Relaxed structures from a DFT study of gaseous ZrCl3(NHtBu); name: (tert-butylamido)trichlorozirconium

They can include metastable forms and fragments. An ion may have rearranged or come apart. Learned potentials proposed many of the starting structures.

The neutral form of ZrCl3(NHtBu) (4 C, 3 Cl, 10 H, 1 N and 1 Zr atoms, singlet), relaxed in ωB97X-D3(BJ):
19
pbc="F F F"
Zr 1.213 2.215 -0.426
Cl 0.254 2.714 -2.513
Cl 0.195 3.487 1.269
Cl 3.515 2.583 -0.464
C -0.185 -1.169 1.512
C -0.173 -0.552 0.108
C -0.165 -1.647 -0.965
C -1.394 0.357 -0.077
N 1.035 0.281 -0.042
H 0.702 -1.805 1.666
H -1.08 -1.794 1.658
H -0.18 -0.379 2.279
H 0.724 -2.29 -0.859
H -1.058 -2.286 -0.88
H -0.148 -1.199 -1.971
H -1.416 1.152 0.686
H -2.325 -0.22 0.023
H -1.399 0.815 -1.08
H 1.884 -0.266 0.075

The cation of ZrCl3(NHtBu) (4 C, 3 Cl, 10 H, 1 N and 1 Zr atoms, charge +1, doublet), relaxed in ωB97X-D3(BJ):
19
pbc="F F F"
Zr 1.533 0.913 1.975
Cl 1.314 2.997 2.868
Cl 3.618 0.595 1.091
Cl 0.845 -0.707 3.439
C 0.746 -1.165 -0.402
C -0.346 -0.098 -0.484
C -0.583 0.392 -1.922
C -1.684 -0.623 0.129
N 0.017 1.014 0.359
H 1.691 -0.806 -0.838
H 0.443 -2.064 -0.957
H 0.918 -1.497 0.639
H -0.899 -0.459 -2.542
H -1.376 1.155 -1.961
H 0.34 0.809 -2.352
H -2.008 -1.472 -0.492
H -2.468 0.148 0.105
H -1.543 -0.973 1.162
H -0.56 1.841 0.182

The anion of ZrCl3(NHtBu) (4 C, 3 Cl, 10 H, 1 N and 1 Zr atoms, charge -1, doublet), relaxed in ωB97X-D3(BJ):
19
pbc="F F F"
Zr 1.208 2.233 -0.429
Cl 0.421 2.366 -2.763
Cl 0.329 3.314 1.605
Cl 3.438 3.221 -0.603
C -0.245 -1.209 1.509
C -0.163 -0.563 0.116
C -0.212 -1.651 -0.971
C -1.348 0.396 -0.07
N 1.064 0.221 -0.007
H 0.612 -1.887 1.669
H -1.172 -1.795 1.637
H -0.208 -0.427 2.285
H 0.647 -2.336 -0.866
H -1.138 -2.251 -0.91
H -0.155 -1.183 -1.966
H -1.335 1.183 0.702
H -2.31 -0.137 0.005
H -1.309 0.873 -1.064
H 1.878 -0.368 0.122

The neutral form of ZrCl2(NHtBu) (4 C, 2 Cl, 10 H, 1 N and 1 Zr atoms, doublet), relaxed in ωB97X-D3(BJ):
18
pbc="F F F"
Zr 2.544 -0.294 -1.034
Cl 3.703 -2.135 -1.929
Cl 3.462 1.875 -0.833
C -0.774 -0.663 1.511
C -0.426 -0.045 0.15
C 0.021 1.408 0.333
C -1.64 -0.107 -0.787
N 0.693 -0.784 -0.453
H -1.611 -0.126 1.985
H 0.095 -0.623 2.185
H -1.07 -1.718 1.395
H 0.897 1.472 1.001
H -0.782 2.014 0.779
H 0.287 1.865 -0.635
H -2.494 0.445 -0.362
H -1.956 -1.151 -0.946
H -1.393 0.33 -1.767
H 0.443 -1.762 -0.593

The cation of ZrCl2(NHtBu) (4 C, 2 Cl, 10 H, 1 N and 1 Zr atoms, charge +1, singlet), relaxed in ωB97X-D3(BJ):
18
pbc="F F F"
Zr 2.147 0.094 -0.783
Cl 4.111 -0.976 -0.288
Cl 2.078 1.071 -2.864
C -0.862 -0.818 1.408
C -0.371 -0.149 0.121
C 0.367 1.173 0.52
C -1.518 0.186 -0.834
N 0.617 -1.052 -0.54
H -1.591 -0.176 1.926
H -0.027 -1.034 2.092
H -1.361 -1.768 1.166
H 1.23 1.014 1.217
H -0.306 1.805 1.115
H 0.635 1.846 -0.332
H -2.25 0.854 -0.354
H -2.041 -0.738 -1.122
H -1.146 0.666 -1.752
H 0.287 -1.996 -0.698

The anion of ZrCl2(NHtBu) (4 C, 2 Cl, 10 H, 1 N and 1 Zr atoms, charge -1, singlet), relaxed in ωB97X-D3(BJ):
18
pbc="F F F"
Zr 2.612 -0.288 -1.055
Cl 3.595 -2.285 -1.98
Cl 3.528 1.93 -0.814
C -0.774 -0.661 1.511
C -0.416 -0.039 0.15
C -0.018 1.428 0.348
C -1.634 -0.117 -0.789
N 0.718 -0.735 -0.439
H -1.623 -0.139 1.987
H 0.098 -0.615 2.182
H -1.051 -1.723 1.388
H 0.858 1.502 1.014
H -0.845 2.009 0.79
H 0.256 1.886 -0.617
H -2.505 0.418 -0.372
H -1.924 -1.169 -0.955
H -1.377 0.321 -1.766
H 0.504 -1.721 -0.58
